Relaxed surfaces of Ag7Al3 (Amm2)

Miller indices refer to the conventional cell with roughly a = 4.6 Å, b = 14.4 Å, c = 5.0 Å. A slab's termination, or an adsorbate's site, needn't be the most stable one. Unless it was free, the lattice is the bulk crystal's, which may come from another functional.

A (100) slab (21 Ag and 9 Al atoms), relaxed in r2SCAN with the first 10 atoms held:
30
Lattice="5.023 0 0 2.5115 7.173 0 0 0 25.8829" pbc="T T F"
Al 3.289 0 11.793
Ag 0.82 1.425 11.793
Ag 3.432 2.899 11.793
Ag 5.944 4.274 11.793
Ag 3.332 5.748 11.793
Ag 4.945 0 14.09
Ag 2.51 1.467 14.09
Al 5.031 2.863 14.09
Al 2.519 4.31 14.09
Ag 5.022 5.706 14.09
Ag 0.882 1.405 7.124
Ag 3.394 5.768 7.124
Al 3.37 0 7.155
Ag 3.427 2.833 7.21
Ag 5.939 4.34 7.21
Al 5.067 2.844 9.445
Al 2.555 4.329 9.445
Ag 4.96 0 9.5
Ag 2.515 1.446 9.515
Ag 5.026 5.727 9.515
Ag 0.817 1.42 16.414
Ag 3.432 2.912 16.351
Ag 5.943 4.261 16.351
Ag 3.328 5.753 16.414
Al 3.283 0 16.481
Al 4.994 2.847 18.717
Al 2.483 4.326 18.717
Ag 4.975 0 18.773
Ag 2.496 1.557 18.751
Ag 5.007 5.616 18.751

A (051) slab (35 Ag and 15 Al atoms), relaxed in r2SCAN with the first 20 atoms held:
50
Lattice="4.5932 0 0 0 14.4618 0 0 0 25.2529" pbc="T T F"
Ag 0 4.294 10.513
Ag 0 7.269 10.522
Al 0 13.048 10.55
Ag 0 1.452 10.579
Al 0 10.15 10.56
Ag 2.297 4.367 12.196
Al 2.297 7.218 12.183
Ag 2.297 10.142 12.212
Ag 2.297 13.141 12.228
Ag 2.297 1.543 12.279
Al 0 2.948 13.041
Ag 0 8.656 13.004
Ag 0 11.63 13.014
Al 0 0.05 13.052
Ag 0 5.813 13.07
Ag 2.297 0.042 14.704
Ag 2.297 3.041 14.719
Ag 2.297 8.729 14.687
Al 2.297 11.58 14.674
Ag 2.297 5.904 14.77
Ag 2.297 1.427 7.293
Ag 2.297 4.381 7.335
Ag 2.297 10.121 7.299
Ag 2.297 7.255 7.369
Al 2.297 12.976 7.457
Al 0 5.811 7.949
Al 0 8.689 7.917
Ag 0 14.356 7.928
Ag 0 2.918 8.022
Ag 0 11.539 8.025
Al 2.297 2.852 9.654
Ag 2.297 0.016 9.753
Ag 2.297 5.796 9.771
Ag 2.297 8.756 9.79
Ag 2.297 11.625 9.836
Ag 0 1.538 15.403
Al 0 7.315 15.442
Ag 0 13.034 15.434
Ag 0 10.182 15.459
Al 0 4.404 15.576
Ag 2.297 4.363 17.248
Al 2.297 1.468 17.271
Ag 2.297 7.478 17.29
Ag 2.297 13.06 17.292
Ag 2.297 10.263 17.51
Ag 0 5.931 17.811
Al 0 8.811 17.826
Al 0 11.691 17.786
Ag 0 0.096 17.88
Ag 0 2.92 17.9

A (001) slab (35 Ag and 15 Al atoms), relaxed in r2SCAN with the first 20 atoms held:
50
Lattice="4.5932 0 0 0 14.346 0 0 0 25.4442" pbc="T T F"
Al 2.297 0 10.567
Ag 2.297 5.748 10.609
Ag 2.297 8.598 10.609
Ag 2.297 2.899 10.71
Ag 2.297 11.447 10.71
Ag 0 0 12.223
Al 0 2.863 12.308
Ag 0 5.706 12.299
Ag 0 8.64 12.299
Al 0 11.483 12.308
Ag 2.297 1.425 13.121
Al 2.297 7.173 13.078
Ag 2.297 12.921 13.121
Ag 2.297 4.274 13.221
Ag 2.297 10.071 13.221
Ag 0 7.173 14.735
Ag 0 1.467 14.811
Al 0 4.31 14.82
Al 0 10.036 14.82
Ag 0 12.879 14.811
Ag 0 0 7.317
Ag 0 5.721 7.401
Ag 0 8.625 7.401
Al 0 2.859 7.497
Al 0 11.487 7.497
Ag 2.297 1.468 8.026
Al 2.297 7.173 7.986
Ag 2.297 12.878 8.026
Ag 2.297 4.275 8.071
Ag 2.297 10.071 8.071
Ag 0 1.47 9.841
Ag 0 7.173 9.804
Ag 0 12.876 9.841
Al 0 4.354 9.854
Al 0 9.992 9.854
Al 2.297 0 15.639
Ag 2.297 2.897 15.645
Ag 2.297 5.749 15.574
Ag 2.297 8.597 15.574
Ag 2.297 11.449 15.645
Ag 0 0 17.33
Ag 0 5.749 17.403
Ag 0 8.597 17.403
Al 0 2.896 17.477
Al 0 11.45 17.477
Al 2.297 7.173 17.886
Ag 2.297 1.455 18.03
Ag 2.297 12.89 18.03
Ag 2.297 4.317 18.113
Ag 2.297 10.029 18.113

A (031) slab (21 Ag and 9 Al atoms), relaxed in r2SCAN with the first 12 atoms held:
30
Lattice="4.5932 0 0 0 10.4029 0 0 0 24.4697" pbc="T T F"
Ag 0 10.347 10.343
Ag 2.297 4.484 10.663
Ag 0 2.83 11.064
Ag 2.297 7.252 11.399
Al 0 5.618 11.791
Ag 2.297 10.015 11.994
Al 0 8.434 12.475
Al 2.297 2.382 12.664
Ag 0 0.806 13.19
Ag 2.297 5.215 13.393
Ag 0 3.582 13.806
Ag 2.297 8.122 14.127
Ag 2.297 0.772 7.371
Ag 0 9.595 7.667
Ag 2.297 3.555 7.995
Al 0 1.984 8.221
Ag 2.297 6.349 8.548
Al 0 4.804 8.889
Al 2.297 9.06 9.074
Ag 0 7.52 9.678
Ag 2.297 1.595 10.035
Ag 0 6.48 14.4
Ag 2.297 0.465 15.01
Al 0 9.334 15.448
Ag 2.297 3.192 15.562
Al 0 1.76 15.792
Al 2.297 5.926 16.224
Ag 0 4.448 16.542
Ag 2.297 8.677 16.846
Ag 0 7.174 17.114

A (011) slab (21 Ag and 9 Al atoms), relaxed in r2SCAN with the first 10 atoms held:
30
Lattice="4.5932 0 0 0 7.6 0 0 0 27.9253" pbc="T T F"
Al 0 4.365 11.941
Ag 2.297 5.998 12.336
Ag 0 1.634 12.807
Ag 2.297 3.276 13.183
Al 0 6.56 13.833
Ag 2.297 0.586 14.125
Ag 0 3.874 14.764
Ag 2.297 5.53 15.161
Ag 0 1.105 15.734
Al 2.297 2.747 15.984
Al 0 2.795 7.455
Ag 2.297 4.315 7.576
Ag 0 0.089 8.134
Ag 2.297 1.676 8.371
Al 0 5.05 8.963
Ag 2.297 6.565 9.336
Ag 0 2.243 10.105
Ag 2.297 3.888 10.407
Ag 0 7.023 10.999
Al 2.297 1.075 11.249
Al 0 6.041 16.72
Ag 2.297 0.066 17.051
Ag 0 3.244 17.561
Ag 2.297 4.878 17.836
Al 0 0.552 18.745
Ag 2.297 2.135 18.954
Ag 0 5.507 19.557
Ag 2.297 7.06 19.851
Ag 0 2.867 20.449
Al 2.297 4.328 20.469

A (102) slab (35 Ag and 15 Al atoms), relaxed in r2SCAN with the first 10 atoms held:
50
Lattice="8.8801 0 0 2.7079 8.4572 0 0 0 23.6402" pbc="T T F"
Ag 6.773 0.47 11.644
Ag 9.075 2.15 11.644
Al 4.826 5.555 11.607
Ag 2.525 3.791 11.732
Ag 7.208 7.208 11.732
Al 4.194 1.565 12.033
Ag 6.482 3.285 11.958
Al 8.819 4.94 12.033
Ag 2.233 6.62 12.025
Ag 4.603 8.349 12.025
Ag 3.043 0.632 7.301
Ag 5.327 2.422 7.313
Ag 7.656 4.122 7.313
Ag 10.058 5.752 7.301
Al 3.388 7.525 7.334
Ag 5.012 5.3 7.465
Ag 7.001 0.079 7.607
Ag 9.378 1.814 7.607
Al 2.797 3.436 7.636
Al 7.463 6.842 7.636
Al 7.239 2.248 9.352
Ag 4.893 0.525 9.497
Ag 9.595 3.957 9.497
Ag 3 5.651 9.458
Ag 5.291 7.324 9.458
Ag 8.867 0.018 9.819
Al 2.301 1.654 9.854
Ag 4.614 3.357 9.861
Ag 6.984 5.087 9.861
Al 9.311 6.77 9.854
Ag 4.39 3.743 13.804
Ag 6.685 5.417 13.804
Al 8.625 0.349 13.88
Ag 2.144 2.011 13.874
Ag 9.019 7.029 13.874
Ag 6.041 1.42 14.21
Ag 8.393 3.137 14.21
Ag 4.086 6.569 14.218
Al 1.781 4.831 14.299
Al 6.444 8.234 14.299
Al 6.181 3.699 15.969
Ag 1.576 0.28 16.071
Ag 10.841 7.041 16.071
Ag 4.041 1.822 16.191
Ag 8.621 5.165 16.191
Ag 7.828 1.441 16.426
Al 1.431 2.937 16.383
Ag 3.61 4.647 16.377
Ag 6.061 6.437 16.377
Al 8.355 7.99 16.383

A (151) slab (35 Ag and 15 Al atoms), relaxed in r2SCAN with the first 10 atoms held:
50
Lattice="6.8065 0 0 -2.4607 11.1024 0 0 0 23.6175" pbc="T T F"
Ag 4.952 0.347 11.588
Ag 3.042 2.627 11.58
Ag 1.245 4.829 11.638
Al -0.602 7.02 11.612
Al 4.351 9.249 11.622
Al 0.27 2.187 11.953
Ag 5.255 4.379 11.964
Ag 3.475 6.573 12.038
Ag 1.622 8.756 11.993
Ag -0.306 11.053 11.979
Al 1.153 1.115 7.297
Al -0.718 3.307 7.336
Ag 4.359 5.542 7.276
Ag 2.377 7.801 7.257
Ag 0.576 10.106 7.325
Ag 3.363 2.846 7.546
Ag 1.442 5.095 7.493
Ag 4.655 9.544 7.534
Ag 5.323 0.705 7.627
Al -0.295 7.44 7.603
Al 2.501 9.626 9.334
Al 3.082 0.787 9.397
Ag 1.206 2.959 9.418
Ag -0.654 5.231 9.41
Ag 4.351 7.447 9.433
Al 3.34 4.763 9.712
Ag 0.357 0.243 9.839
Ag 5.22 2.533 9.826
Ag 1.561 6.95 9.808
Ag -0.226 9.169 9.906
Ag 6.751 0.021 13.732
Ag 4.97 2.24 13.735
Ag -0.607 8.861 13.695
Al 3.133 4.407 13.791
Al 1.286 6.656 13.874
Ag 5.343 6.169 14.143
Ag 2.173 1.777 14.171
Ag 3.4 8.447 14.185
Al 1.523 10.699 14.241
Ag 0.378 3.98 14.253
Al 0.042 1.799 15.987
Al 4.959 4.042 16.02
Ag 3.165 6.272 16
Ag 1.191 8.507 15.978
Ag -0.587 10.746 16.011
Al -1.503 8.138 16.202
Ag 4.181 1.45 16.346
Ag 2.265 3.593 16.335
Ag 3.451 10.292 16.335
Ag 0.22 5.886 16.373
